Relaxed point defects in BaSr2Mg2CuLiP4 (P3)

Each is one defect in a periodic cell, named by the atoms that it adds and removes. Nearby atoms may have rearranged, and its site needn't be the most stable one. Unless it was free, the lattice is the bulk crystal's, which may come from another functional.

P in place of one Li atom (Ba9Cu9Li8Mg18P37Sr18, charge -1, atomic moments summing to 0.4 μB), loosely relaxed in r2SCAN:
99
Lattice="11.1529 6.4391 0 0 12.8783 0 0 0 15.8991" pbc="T T T"
Mg 1.217 2.154 0.91
Mg 4.973 4.302 0.91
Mg 1.237 6.418 0.944
Mg 8.672 6.419 0.9
Mg 4.938 8.592 0.912
Mg 1.25 10.747 0.913
Mg 8.689 10.74 0.909
Mg 4.957 12.854 0.914
Mg 8.652 15.034 0.913
P 2.521 4.279 1.689
P 6.18 6.474 1.671
P 9.884 8.548 1.67
P 2.455 8.561 1.692
P 6.236 10.722 1.68
P 2.458 12.914 1.681
P 9.883 12.913 1.693
P 6.169 14.991 1.683
P 9.949 17.169 1.675
Sr 3.711 2.147 3.67
Ba -0.001 4.281 3.687
Sr 3.717 6.438 3.685
Sr 11.144 6.44 3.702
Sr 7.436 8.578 3.678
Ba 3.721 10.729 3.688
Sr 7.433 12.878 3.697
Sr 11.148 15.024 3.663
Ba 7.44 17.17 3.695
P 1.221 6.467 5.733
P 1.265 2.144 5.826
Cu 2.496 4.251 5.806
P 4.935 4.261 5.807
Cu 6.193 6.459 5.826
P 8.652 6.463 5.826
Cu 2.435 8.581 5.801
P 4.982 8.569 5.816
Cu 9.89 8.609 5.843
P 1.217 10.689 5.809
Cu 6.223 10.679 5.809
P 8.66 10.699 5.82
Cu 2.487 12.911 5.808
P 4.932 12.903 5.803
Cu 9.93 12.906 5.807
Cu 6.151 15.025 5.811
P 8.709 15.013 5.816
Cu 9.948 17.099 5.83
Sr 7.432 8.581 7.941
Sr 3.726 10.75 7.91
Ba 7.422 12.877 7.94
Sr 3.716 15.016 7.946
Sr 7.435 17.165 7.943
Ba 11.151 19.312 7.943
Sr 0.09 4.442 8.041
Ba 3.641 6.425 7.964
Sr 0.041 8.491 7.98
P 2.515 4.094 10.036
Li 1.217 2.08 10.066
Li 4.972 4.282 10.066
P 6.204 6.397 10.06
Li 8.673 6.435 10.072
P 1.376 6.787 10.059
Li 4.998 8.566 10.062
P 9.926 8.606 10.065
P 2.572 8.752 10.058
P 6.13 10.718 10.056
Li 8.632 10.684 10.069
Li 1.2 10.762 10.074
P 2.501 12.811 10.069
P 9.744 12.812 10.091
Li 4.958 12.875 10.067
Li 8.661 15.031 10.077
P 6.218 15.05 10.068
P 9.873 17.158 10.069
Sr 0.085 4.434 12.086
Sr 3.589 6.421 12.137
Sr 7.426 4.292 12.184
Sr 11.151 6.443 12.203
Ba 0.016 8.532 12.181
Ba 7.429 8.591 12.185
Sr 3.733 10.754 12.212
Sr 7.429 12.873 12.199
Ba 3.722 15.015 12.187
P 1.199 2.16 14.181
P 4.971 4.324 14.183
P 8.689 6.402 14.18
P 4.905 8.585 14.183
P 1.261 10.765 14.188
P 8.705 10.769 14.18
P 4.972 12.836 14.197
P 8.627 15.027 14.189
P 1.253 6.406 14.258
Mg 6.181 6.456 14.931
Mg 9.902 8.59 14.928
Mg 6.215 10.715 14.945
Mg 2.474 12.902 14.949
Mg 6.174 15.015 14.948
Mg 9.928 17.153 14.939
Mg 2.491 4.28 14.96
Mg 2.459 8.579 14.968
Mg 9.909 12.896 14.963

P in place of one Ba atom (Ba8Cu9Li9Mg18P37Sr18, charge -1), loosely relaxed in r2SCAN:
99
Lattice="11.1529 6.4391 0 0 12.8783 0 0 0 15.8991" pbc="T T T"
Mg 1.204 2.157 0.937
Mg 4.966 4.299 0.943
Mg 1.231 6.419 0.948
Mg 8.672 6.425 0.936
Mg 4.949 8.603 0.942
Mg 1.253 10.747 0.926
Mg 8.688 10.744 0.927
Mg 4.948 12.865 0.917
Mg 8.648 15.04 0.925
P 2.507 4.283 1.713
P 6.177 6.474 1.706
P 2.457 8.56 1.689
P 9.88 8.559 1.702
P 6.241 10.74 1.687
P 2.451 12.925 1.681
P 9.885 12.912 1.698
P 6.165 14.995 1.703
P 9.946 17.174 1.676
Sr 3.686 2.127 3.726
Ba 7.467 4.313 3.74
Sr 3.71 6.452 3.716
Sr 7.463 8.603 3.744
Ba 3.731 10.781 3.698
Sr 7.432 12.885 3.736
Sr 11.127 15.054 3.682
Sr 11.139 6.453 3.774
Ba 11.122 10.71 3.76
P 1.21 10.708 5.638
P 4.923 4.265 5.82
P 1.208 6.496 5.823
Cu 6.238 6.52 5.849
Cu 2.425 8.608 5.771
P 4.973 8.604 5.826
Cu 2.461 4.261 5.852
Cu 6.178 10.719 5.862
P 8.635 10.71 5.859
Cu 2.358 12.9 5.919
P 4.891 12.917 5.897
Cu 9.942 12.983 5.863
Cu 6.137 15.035 5.854
P 8.71 15.062 5.899
Cu 9.975 17.257 5.909
P 1.227 2.13 5.992
P 8.681 6.469 5.968
Cu 9.955 8.484 6.012
Sr 3.689 2.216 7.933
Sr 7.405 4.347 7.933
Ba 3.718 6.454 7.942
Ba 7.429 12.892 7.95
Sr 7.413 8.631 7.99
Sr 0.115 8.761 7.955
Sr 3.529 10.725 7.956
Sr 11.137 10.793 7.994
P 0.589 11.852 8.763
Li 0.718 1.44 8.885
Li 9.536 6.563 8.975
P 2.467 4.317 10.025
P 6.215 6.397 10.023
P 9.885 8.746 10.03
Li 4.922 12.852 10.009
Li 8.738 15.047 9.993
Li 4.951 4.324 10.06
Li 1.25 6.451 10.071
Li 4.966 8.578 10.074
P 6.113 10.754 10.102
Li 8.634 10.811 10.088
P 2.31 12.753 10.088
P 9.933 12.899 10.089
P 6.221 15.078 10.106
P 10.092 17.259 10.07
P 2.55 8.529 10.175
Li 1.386 10.512 10.421
Ba 3.589 2.167 12.106
Sr 0.038 4.213 12.074
Sr 7.436 4.402 12.149
Sr 11.076 6.57 12.09
Ba 7.495 8.499 12.089
Sr 3.736 6.41 12.195
Sr 7.426 12.898 12.206
Sr 3.798 10.681 12.293
Ba 11.133 14.948 12.279
P 1.183 2.155 14.208
P 4.969 4.312 14.181
P 1.26 6.382 14.216
P 8.686 6.408 14.209
P 4.937 8.574 14.207
P 1.264 10.764 14.163
P 8.695 10.76 14.175
P 4.96 12.855 14.174
P 8.62 15.041 14.188
Mg 2.459 12.904 14.946
Mg 6.16 15.026 14.943
Mg 9.933 17.175 14.946
Mg 2.488 4.272 14.973
Mg 6.194 6.451 14.969
Mg 2.473 8.565 14.974
Mg 9.88 8.59 14.959
Mg 6.232 10.717 14.951
Mg 9.907 12.873 14.962

P in place of one Ba atom (Ba8Cu9Li9Mg18P37Sr18, charge -3), loosely relaxed in r2SCAN:
99
Lattice="11.1529 6.4391 0 0 12.8783 0 0 0 15.8991" pbc="T T T"
Mg 1.242 2.171 0.939
Mg 5.002 4.315 0.949
Mg 8.695 6.433 0.941
Mg 4.963 8.607 0.931
Mg 1.281 10.757 0.943
Mg 8.717 10.762 0.909
Mg 4.98 12.877 0.91
Mg 8.678 15.045 0.925
Mg 1.262 6.437 0.956
P 2.542 4.298 1.72
P 6.197 6.483 1.698
P 2.48 8.566 1.702
P 9.914 8.579 1.68
P 6.265 10.746 1.658
P 2.49 12.937 1.685
P 9.917 12.922 1.694
P 6.191 15.001 1.688
P 9.972 17.175 1.671
Sr 3.736 6.458 3.735
Sr 7.474 8.614 3.678
Ba 3.778 10.767 3.703
Sr 0.012 12.877 3.749
Sr 7.447 12.877 3.741
Sr 3.716 15.009 3.74
Ba 0.02 4.282 3.75
Sr 11.115 15.094 3.757
Ba 7.522 17.149 3.764
P 8.657 6.543 5.623
P 1.286 10.717 5.636
P 4.942 4.247 5.825
P 1.219 6.474 5.836
Cu 6.265 6.514 5.793
Cu 2.428 8.614 5.798
P 5.021 8.596 5.82
P 8.658 14.929 5.821
P 1.247 2.106 5.941
Cu 2.503 4.229 5.867
Cu 9.96 8.521 5.886
Cu 6.254 10.67 5.869
P 8.688 10.685 5.862
Cu 2.4 12.891 5.892
P 4.915 12.914 5.873
Cu 9.934 12.876 5.865
Cu 6.13 14.998 5.861
Cu 10.127 17.558 6.126
Ba 3.746 6.481 7.922
Sr 3.645 10.798 7.949
Sr 11.131 15.15 7.899
Sr 7.489 17.198 7.912
Sr 7.59 8.51 7.959
Ba 7.437 12.868 7.973
Sr 3.613 2.141 8.068
Sr 0.069 4.207 8.074
P 10.294 18.012 8.434
Li 0.448 0.77 8.694
Li 1.114 10.919 9.832
Li 8.864 6.446 9.892
Li 5.018 4.349 10.037
P 6.285 6.431 10.039
Li 1.257 6.536 10
Li 4.987 8.623 10.012
P 2.489 8.69 10.023
P 2.532 4.453 10.087
P 9.944 8.679 10.127
P 6.183 10.745 10.099
Li 8.682 10.755 10.097
P 2.573 12.85 10.098
Li 4.991 12.887 10.093
P 9.946 12.866 10.102
Li 8.664 14.992 10.149
P 6.226 15.072 10.106
P 9.862 17.115 10.426
Sr 0.085 0.11 12.091
Ba 3.616 2.201 12.091
Sr 0.092 4.251 12.089
Sr 3.679 10.762 12.12
Sr 7.416 4.345 12.23
Sr 3.741 6.473 12.169
Ba 0.083 8.578 12.229
Ba 7.487 8.564 12.154
Sr 7.445 12.881 12.22
P 1.222 2.174 14.227
P 4.986 4.346 14.208
P 1.298 6.408 14.227
P 8.714 6.427 14.222
P 4.936 8.607 14.193
P 1.294 10.788 14.219
P 8.727 10.78 14.182
P 4.984 12.87 14.179
P 8.658 15.044 14.194
Mg 6.229 10.736 14.928
Mg 6.183 15.034 14.942
Mg 9.962 17.191 14.947
Mg 2.518 4.293 14.981
Mg 6.214 6.48 14.972
Mg 2.494 8.598 14.98
Mg 9.918 8.596 14.955
Mg 2.503 12.919 14.958
Mg 9.949 12.9 14.953

P in place of one Ba atom (Ba8Cu9Li9Mg18P37Sr18, charge -5), loosely relaxed in r2SCAN:
99
Lattice="11.1529 6.4391 0 0 12.8783 0 0 0 15.8991" pbc="T T T"
Mg 1.236 2.162 0.924
Mg 5 4.277 0.924
Mg 1.253 6.424 0.942
Mg 8.675 6.407 0.935
Mg 8.67 10.757 0.907
Mg 4.962 12.846 0.922
Mg 8.676 15.026 0.913
Mg 4.932 8.583 0.963
Mg 1.278 10.727 0.952
P 9.885 8.568 1.628
P 6.192 14.974 1.65
P 2.546 4.286 1.661
P 6.182 6.441 1.673
P 2.454 8.556 1.738
P 6.198 10.724 1.687
P 2.465 12.909 1.686
P 9.906 12.93 1.658
P 9.977 17.159 1.682
Sr 3.737 6.426 3.713
Sr 11.109 6.535 3.676
Sr 7.436 8.628 3.662
Ba 11.134 10.748 3.672
Sr 7.464 12.837 3.74
Sr 3.754 14.962 3.732
Ba 7.548 17.07 3.775
Ba 3.61 10.848 3.906
Sr 11.107 15.12 3.879
P 1.325 2.299 5.531
P 8.485 6.569 5.46
Cu 2.535 4.284 5.737
Cu 6.18 6.461 5.734
P 4.989 4.201 5.817
P 1.234 6.443 5.832
P 8.701 10.641 5.818
P 5.121 12.845 5.841
P 8.686 14.833 5.849
Cu 2.466 8.54 5.857
Cu 9.96 8.513 5.931
P 4.986 8.586 5.859
Cu 6.268 10.668 5.859
Cu 9.934 12.798 5.868
Cu 6.246 14.937 5.868
P 1.145 10.752 6.056
Cu 10.255 18.352 6.414
Cu 1.262 13.089 6.459
Sr 3.629 14.861 7.821
Sr 0.005 4.049 7.937
Ba 3.768 6.364 7.913
P 10.569 7.367 7.882
Sr 7.646 8.462 7.907
Sr 7.621 17.175 7.863
Sr 3.642 10.733 8.01
Ba 7.49 12.778 7.996
Sr 11.15 15.074 7.979
Li 0.539 11.863 8.872
Li 1.054 1.779 9.713
Li 9.049 6.448 9.744
Li 5.016 4.204 9.925
P 2.466 4.157 9.96
Li 1.282 6.322 9.976
P 6.325 6.33 9.976
Li 5.056 8.501 9.955
P 2.614 8.434 10.076
P 6.188 10.677 10.117
P 2.581 12.757 10.141
Li 4.998 12.834 10.078
P 9.977 12.794 10.122
P 6.247 14.981 10.089
Li 8.688 14.953 10.092
P 9.858 17.049 10.127
Li 8.704 10.688 10.193
P 9.926 8.659 10.537
Sr 3.764 6.382 12.134
Ba 0.123 8.621 12.089
Sr 3.667 10.647 12.076
Sr 0.041 12.786 12.132
Ba 3.67 14.985 12.094
Sr 7.504 17.173 12.087
Sr 0.071 4.246 12.182
Ba 7.424 8.481 12.178
Sr 7.46 12.835 12.215
P 1.232 2.127 14.217
P 5.005 4.296 14.16
P 1.293 6.392 14.202
P 8.706 6.36 14.221
P 4.91 8.556 14.226
P 1.291 10.74 14.232
P 8.688 10.754 14.211
P 4.976 12.819 14.182
P 8.667 15.014 14.171
Mg 9.905 8.561 14.91
Mg 6.197 10.693 14.945
Mg 9.942 12.885 14.927
Mg 6.195 14.994 14.918
Mg 2.531 4.27 14.955
Mg 6.2 6.424 14.966
Mg 2.475 8.555 14.984
Mg 2.5 12.88 14.957
Mg 9.955 17.133 14.952

P in place of one Ba atom (Ba8Cu9Li9Mg18P37Sr18, charge -2, atomic moments summing to 0.6 μB), relaxed in r2SCAN:
99
Lattice="11.1529 6.4391 0 0 12.8783 0 0 0 15.8991" pbc="T T T"
Mg 1.24 2.169 0.935
Mg 5.001 4.315 0.941
Mg 1.259 6.438 0.947
Mg 8.696 6.432 0.931
Mg 4.963 8.605 0.921
Mg 1.278 10.758 0.933
Mg 8.716 10.759 0.902
Mg 4.979 12.88 0.902
Mg 8.677 15.046 0.917
P 2.541 4.3 1.715
P 6.198 6.482 1.699
P 2.479 8.565 1.7
P 9.913 8.575 1.683
P 6.263 10.747 1.656
P 2.487 12.934 1.686
P 9.915 12.923 1.692
P 6.193 15.003 1.689
P 9.971 17.176 1.677
Ba 0.019 4.279 3.743
Sr 3.738 6.453 3.72
Sr 7.471 8.617 3.661
Ba 3.775 10.764 3.69
Sr 0.013 12.882 3.744
Sr 7.446 12.873 3.712
Sr 3.718 15.011 3.722
Sr 11.125 15.086 3.737
Ba 7.514 17.157 3.761
P 8.658 6.551 5.663
P 1.297 10.72 5.666
P 4.938 4.231 5.828
P 1.22 6.462 5.843
Cu 6.277 6.541 5.802
Cu 2.435 8.63 5.803
P 5.015 8.599 5.814
P 8.653 14.909 5.823
P 1.244 2.102 5.94
Cu 2.505 4.239 5.865
Cu 9.96 8.546 5.894
Cu 6.25 10.697 5.854
P 8.678 10.68 5.852
Cu 2.424 12.909 5.894
P 4.922 12.903 5.862
Cu 9.939 12.886 5.859
Cu 6.147 15.003 5.855
Cu 10.136 17.56 6.16
Ba 3.752 6.482 7.93
Sr 11.131 15.096 7.912
Sr 7.455 17.181 7.923
Sr 7.569 8.547 7.976
Sr 3.664 10.797 7.962
Ba 7.434 12.858 7.988
Sr 3.617 2.149 8.08
Sr 0.076 4.21 8.09
P 10.313 18.003 8.427
Li 0.46 0.777 8.704
Li 1.139 10.907 9.845
Li 8.864 6.465 9.889
P 6.292 6.427 10.034
Li 1.262 6.528 10.018
Li 4.982 8.619 10.03
P 2.482 8.688 10.025
P 2.533 4.449 10.085
Li 5.014 4.35 10.052
P 9.943 8.676 10.119
P 6.181 10.742 10.094
Li 8.684 10.756 10.111
P 2.566 12.845 10.089
Li 4.99 12.885 10.105
P 9.95 12.867 10.094
P 6.222 15.073 10.101
Li 8.655 14.975 10.151
P 9.849 17.108 10.379
Sr 0.088 0.123 12.108
Ba 3.618 2.199 12.096
Sr 0.091 4.255 12.097
Sr 3.688 10.759 12.134
Sr 7.406 4.342 12.237
Sr 3.737 6.469 12.179
Ba 0.084 8.566 12.236
Ba 7.48 8.573 12.159
Sr 7.442 12.877 12.227
P 1.219 2.174 14.225
P 4.986 4.346 14.202
P 1.295 6.41 14.22
P 8.714 6.425 14.212
P 4.935 8.605 14.189
P 1.289 10.789 14.21
P 8.726 10.779 14.178
P 4.983 12.871 14.174
P 8.656 15.045 14.186
Mg 6.227 10.736 14.925
Mg 9.947 12.899 14.949
Mg 6.181 15.036 14.941
Mg 9.96 17.19 14.946
Mg 2.517 4.294 14.976
Mg 6.215 6.479 14.969
Mg 2.493 8.599 14.975
Mg 9.915 8.595 14.956
Mg 2.502 12.919 14.956

P in place of one Sr atom (Ba9Cu9Li9Mg18P37Sr17, charge +1), loosely relaxed in r2SCAN:
99
Lattice="11.1529 6.4391 0 0 12.8783 0 0 0 15.8991" pbc="T T T"
Mg 1.205 2.161 0.895
Mg 4.969 4.319 0.9
Mg 1.229 6.431 0.881
Mg 8.665 6.424 0.911
Mg 4.927 8.605 0.901
Mg 1.219 10.74 0.901
Mg 8.683 10.746 0.863
Mg 4.949 12.866 0.9
Mg 8.649 15.051 0.898
P 9.889 12.92 1.649
P 2.512 4.31 1.686
P 6.16 6.488 1.707
P 2.442 8.559 1.687
P 9.882 8.562 1.667
P 6.22 10.74 1.675
P 2.44 12.908 1.684
P 6.167 15.008 1.701
P 9.919 17.176 1.709
Sr 3.67 2.141 3.517
Sr 7.457 8.645 3.548
Sr 3.682 6.482 3.64
Ba 11.12 10.748 3.618
Sr 7.484 12.853 3.57
Sr 11.125 15.014 3.626
Ba 7.384 4.333 3.715
Ba 3.658 10.724 3.651
Sr 0.002 12.875 3.678
P 1.128 2.196 5.742
P 5.046 12.82 5.713
Cu 2.317 4.261 5.821
P 1.214 6.44 5.824
Cu 6.492 6.964 5.842
Cu 2.394 8.576 5.839
P 4.951 8.619 5.825
Cu 9.877 8.594 5.806
P 1.164 10.608 5.823
P 8.644 10.7 5.819
Cu 9.918 12.878 5.826
Cu 6.38 14.869 5.848
P 8.717 14.979 5.782
Cu 9.929 17.117 5.834
P 8.689 6.446 5.859
Cu 6.25 10.659 5.858
P 4.687 3.725 6.007
Cu 2.715 13.397 5.978
P 4.37 14.673 7.028
Ba 3.742 6.353 7.964
Ba 0.085 12.876 8.002
Sr 11.147 14.993 8.018
Sr 7.438 17.154 8.042
Sr 0.025 4.299 8.057
Sr 7.508 8.647 8.104
Sr 3.668 10.72 8.056
Ba 7.436 12.894 8.085
Li 4.808 13.143 9.83
Li 1.519 2.145 9.851
Li 4.849 4.078 9.875
P 6.224 6.381 10.013
P 2.499 8.592 10.032
P 6.139 10.751 10.035
P 9.887 17.162 10.026
Li 8.706 6.43 10.082
Li 1.241 6.47 10.138
Li 4.95 8.566 10.069
P 9.973 8.618 10.062
Li 1.214 10.684 10.141
P 9.941 12.852 10.078
P 2.411 4.385 10.201
Li 8.693 10.753 10.175
P 2.439 12.744 10.206
Li 8.726 15.028 10.176
P 6.339 15.051 10.261
Sr 0.03 0.036 12.186
Ba 3.714 2.143 12.177
Sr 0.037 4.265 12.188
Sr 7.409 4.312 12.189
Sr 3.74 6.4 12.176
Ba 0.004 8.597 12.22
Ba 7.42 8.579 12.19
Sr 3.74 10.763 12.179
Sr 7.378 12.889 12.21
P 1.2 2.157 14.209
P 4.979 4.33 14.209
P 1.257 6.409 14.189
P 8.68 6.41 14.196
P 4.915 8.594 14.191
P 1.254 10.767 14.201
P 8.688 10.764 14.165
P 4.962 12.851 14.214
P 8.628 15.038 14.195
Mg 2.496 4.29 14.943
Mg 6.187 6.464 14.949
Mg 2.462 8.583 14.932
Mg 9.892 8.578 14.934
Mg 6.2 10.728 14.934
Mg 2.471 12.899 14.943
Mg 9.907 12.901 14.918
Mg 6.172 15.025 14.947
Mg 9.914 17.172 14.943

P in place of one Sr atom (Ba9Cu9Li9Mg18P37Sr17, charge +3), relaxed in r2SCAN:
99
Lattice="11.1529 6.4391 0 0 12.8783 0 0 0 15.8991" pbc="T T T"
Mg 1.278 2.265 0.811
Mg 8.55 6.398 0.817
Mg 1.319 10.633 0.809
Mg 4.963 4.308 0.903
Mg 1.252 6.414 0.903
Mg 4.93 8.575 0.903
Mg 8.618 10.886 0.869
Mg 5.115 12.84 0.873
Mg 8.572 14.908 0.877
P 2.519 4.296 1.677
P 6.165 6.466 1.677
P 10.031 8.292 1.688
P 2.46 8.539 1.679
P 6.235 10.693 1.71
P 2.171 12.92 1.686
P 9.917 12.924 1.708
P 6.148 14.996 1.708
P 10.095 17.391 1.695
P 0.001 12.876 2.524
Sr 3.655 2.151 3.684
Ba 0.017 4.227 3.693
Ba 7.48 4.337 3.698
Sr 3.722 6.428 3.678
Sr 7.459 8.518 3.681
Sr 0.025 8.639 3.691
Ba 3.638 10.759 3.693
Sr 7.438 12.867 3.707
P 4.912 4.196 5.823
P 1.214 6.425 5.823
P 4.963 8.553 5.813
Cu 9.923 8.583 5.826
P 8.618 10.613 5.806
Cu 6.212 10.725 5.809
P 4.918 12.865 5.812
Cu 2.498 12.988 5.826
Cu 9.993 13.007 5.815
Cu 6.186 15.048 5.816
P 8.677 14.973 5.803
Cu 10.029 17.359 5.785
P 1.277 2.157 5.91
Cu 2.503 4.298 5.856
P 8.618 6.443 5.906
Cu 6.262 6.555 5.861
Cu 2.474 8.615 5.859
P 1.225 10.627 5.907
Ba 0.019 0.017 7.982
Ba 3.729 6.43 8.006
Sr 7.45 8.586 8.029
Sr 3.706 10.739 8.016
Sr 11.149 10.724 8.012
Ba 7.441 12.861 7.993
Sr 3.72 15.021 8.021
Sr 11.141 15.051 8.013
Sr 7.459 17.171 8.002
Li 1.241 2.146 10.09
P 2.447 4.29 10.079
Li 4.966 4.289 10.1
Li 1.24 6.437 10.09
P 6.218 6.404 10.085
Li 8.682 6.436 10.082
P 2.496 8.609 10.082
Li 4.954 8.582 10.104
P 9.932 8.617 10.098
Li 1.238 10.733 10.089
P 6.162 10.731 10.089
Li 8.678 10.735 10.111
P 2.503 12.841 10.102
P 9.926 12.843 10.09
Li 4.963 12.873 10.102
P 6.22 15.041 10.086
Li 8.671 15.018 10.097
P 9.877 17.164 10.083
Ba 3.725 2.153 12.184
Sr 0.014 4.292 12.181
Sr 7.431 4.292 12.179
Sr 3.716 6.431 12.183
Ba -0.001 8.584 12.181
Ba 7.437 8.588 12.181
Sr 3.713 10.723 12.183
Sr 0.002 12.875 12.163
Sr 7.434 12.878 12.212
P 1.206 2.165 14.163
P 4.981 4.327 14.181
P 1.26 6.399 14.182
P 8.675 6.394 14.169
P 4.913 8.582 14.181
P 1.272 10.747 14.163
P 8.711 10.744 14.242
P 4.952 12.834 14.245
P 8.639 15.042 14.242
Mg 2.518 4.312 14.914
Mg 6.157 6.456 14.915
Mg 2.477 8.538 14.913
Mg 9.919 8.531 14.906
Mg 6.194 10.676 14.931
Mg 2.431 12.897 14.906
Mg 9.957 12.9 14.932
Mg 6.152 15.045 14.932
Mg 9.953 17.187 14.907

P in place of one Sr atom (Ba9Cu9Li9Mg18P37Sr17, charge -1), relaxed in r2SCAN:
99
Lattice="11.1529 6.4391 0 0 12.8783 0 0 0 15.8991" pbc="T T T"
Mg 4.938 4.324 0.884
Mg 1.245 6.448 0.881
Mg 8.685 6.458 0.884
Mg 4.942 8.612 0.903
Mg 1.246 10.754 0.92
Mg 8.673 10.764 0.879
Mg 4.951 12.885 0.921
Mg 8.657 15.035 0.875
Mg 1.23 2.142 0.98
P 9.896 12.923 1.642
P 2.513 4.319 1.694
P 6.176 6.486 1.654
P 2.461 8.571 1.681
P 9.868 8.573 1.695
P 6.224 10.749 1.678
P 6.168 15.021 1.658
P 9.939 17.185 1.658
P 2.468 12.897 1.756
Sr 11.141 15.013 3.628
Sr 3.719 2.164 3.663
Ba 7.432 4.314 3.675
Sr 3.711 6.442 3.686
Sr 11.134 6.44 3.685
Sr 7.417 8.592 3.654
Ba 3.731 10.71 3.685
Ba 11.144 10.739 3.665
Sr 7.44 12.888 3.662
P 1.26 2.136 5.839
Cu 2.49 4.265 5.819
P 4.93 4.279 5.839
P 1.214 6.467 5.776
P 8.611 6.49 5.837
Cu 2.436 8.567 5.806
Cu 9.837 8.583 5.816
P 1.223 10.653 5.781
Cu 6.201 10.702 5.803
P 8.63 10.701 5.774
Cu 2.507 12.901 5.784
P 4.955 12.888 5.785
Cu 9.911 12.942 5.793
Cu 6.21 15.004 5.799
P 8.686 15.007 5.797
Cu 9.95 17.029 5.794
Cu 6.181 6.49 5.851
P 4.971 8.571 5.867
Sr 3.815 14.97 7.835
Ba 11.141 19.191 7.834
Sr 7.422 4.318 7.934
Sr 11.075 10.815 7.877
Ba 3.611 6.46 8.019
Sr 0.048 8.521 8.024
Sr 7.423 8.695 7.987
Sr 3.725 10.705 7.967
Ba 7.437 12.809 8.012
Li 1.385 1.867 9.667
P 2.287 4.139 9.837
P 10.115 8.662 9.946
P 9.864 13.045 9.916
P 2.543 12.75 10
Li 8.618 15.116 10.029
Li 4.949 4.29 10.119
P 6.219 6.434 10.074
Li 8.719 6.442 10.127
Li 4.954 8.607 10.115
Li 1.231 10.728 10.116
P 6.153 10.735 10.122
Li 4.958 12.89 10.106
P 6.159 15.081 10.068
P 9.875 17.215 10.06
P 2.511 8.603 10.152
Li 0.828 5.858 10.747
Li 9.473 10.882 10.811
P 0.548 3.364 11.18
Sr 0.105 0.198 12.203
Ba 3.519 2.183 12.184
Sr 7.433 4.312 12.204
Ba 7.466 8.669 12.197
Sr 3.719 10.752 12.203
Sr 7.414 12.916 12.189
Ba 11.128 15.036 12.172
Sr 3.7 6.532 12.28
P 4.943 4.355 14.146
P 8.707 6.448 14.151
P 1.28 6.462 14.17
P 4.927 8.619 14.184
P 1.266 10.798 14.184
P 8.656 10.798 14.164
P 4.947 12.877 14.181
P 8.621 15.052 14.168
P 1.233 2.102 14.368
Mg 2.401 4.292 14.916
Mg 6.207 6.475 14.929
Mg 2.451 8.61 14.947
Mg 9.934 8.669 14.915
Mg 6.209 10.766 14.942
Mg 9.95 12.867 14.859
Mg 6.15 15.045 14.915
Mg 9.935 17.195 14.917
Mg 2.482 12.901 15.016

P in place of one Sr atom (Ba9Cu9Li9Mg18P37Sr17, charge +2, atomic moments summing to 0.7 μB), relaxed in r2SCAN:
99
Lattice="11.1529 6.4391 0 0 12.8783 0 0 0 15.8991" pbc="T T T"
Mg 1.28 2.269 0.817
Mg 8.551 6.405 0.82
Mg 1.322 10.634 0.817
Mg 4.968 4.31 0.912
Mg 1.252 6.418 0.913
Mg 4.933 8.58 0.917
Mg 8.621 10.881 0.878
Mg 5.111 12.842 0.879
Mg 8.571 14.907 0.879
P 2.522 4.298 1.678
P 6.168 6.468 1.681
P 10.034 8.296 1.69
P 2.462 8.542 1.683
P 6.237 10.699 1.716
P 2.175 12.924 1.687
P 9.914 12.925 1.714
P 6.15 14.996 1.715
P 10.097 17.397 1.696
P 0.004 12.878 2.533
Sr 3.657 2.16 3.726
Ba 0.024 4.219 3.731
Ba 7.484 4.345 3.732
Sr 3.72 6.439 3.713
Sr 7.454 8.52 3.73
Sr 0.035 8.637 3.729
Ba 3.635 10.743 3.734
Sr 7.436 12.869 3.748
P 4.932 4.236 5.82
P 1.219 6.439 5.823
P 4.972 8.565 5.822
Cu 9.916 8.553 5.826
P 8.638 10.65 5.806
Cu 6.207 10.707 5.812
P 4.926 12.888 5.809
Cu 2.477 12.967 5.828
Cu 9.969 12.958 5.816
Cu 6.174 15.041 5.818
P 8.7 14.996 5.806
Cu 9.995 17.281 5.809
P 1.286 2.169 5.923
Cu 2.499 4.28 5.86
P 8.616 6.444 5.92
Cu 6.233 6.504 5.864
Cu 2.455 8.592 5.866
P 1.232 10.639 5.923
Ba 0.015 0.011 7.954
Ba 3.725 6.438 7.992
Sr 7.447 8.585 7.99
Sr 3.705 10.739 7.983
Sr 11.149 10.721 7.982
Ba 7.438 12.867 7.972
Sr 3.721 15.024 7.991
Sr 11.144 15.042 7.986
Sr 7.456 17.173 7.978
Li 1.243 2.147 10.062
P 2.448 4.293 10.082
Li 4.967 4.292 10.084
Li 1.239 6.44 10.076
P 6.214 6.406 10.087
Li 8.681 6.44 10.054
P 2.497 8.609 10.086
Li 4.958 8.588 10.08
P 9.934 8.617 10.098
Li 1.239 10.734 10.061
P 6.164 10.736 10.088
Li 8.677 10.734 10.089
P 2.502 12.842 10.102
P 9.923 12.842 10.093
Li 4.962 12.877 10.082
P 6.222 15.042 10.092
Li 8.674 15.022 10.083
P 9.876 17.167 10.088
Sr 0.001 12.872 12.143
Ba 3.717 2.152 12.167
Sr 0.016 4.291 12.165
Sr 7.436 4.304 12.164
Sr 3.72 6.438 12.17
Ba 0.004 8.589 12.165
Ba 7.431 8.582 12.167
Sr 3.713 10.718 12.165
Sr 7.435 12.872 12.195
P 1.209 2.164 14.165
P 4.98 4.324 14.184
P 1.259 6.403 14.184
P 8.675 6.399 14.168
P 4.917 8.584 14.187
P 1.271 10.746 14.166
P 8.71 10.741 14.244
P 4.952 12.84 14.243
P 8.643 15.042 14.241
Mg 2.517 4.316 14.916
Mg 6.158 6.457 14.918
Mg 2.481 8.54 14.918
Mg 9.921 8.531 14.908
Mg 6.193 10.68 14.935
Mg 2.432 12.896 14.906
Mg 9.956 12.896 14.937
Mg 6.155 15.046 14.938
Mg 9.952 17.193 14.907
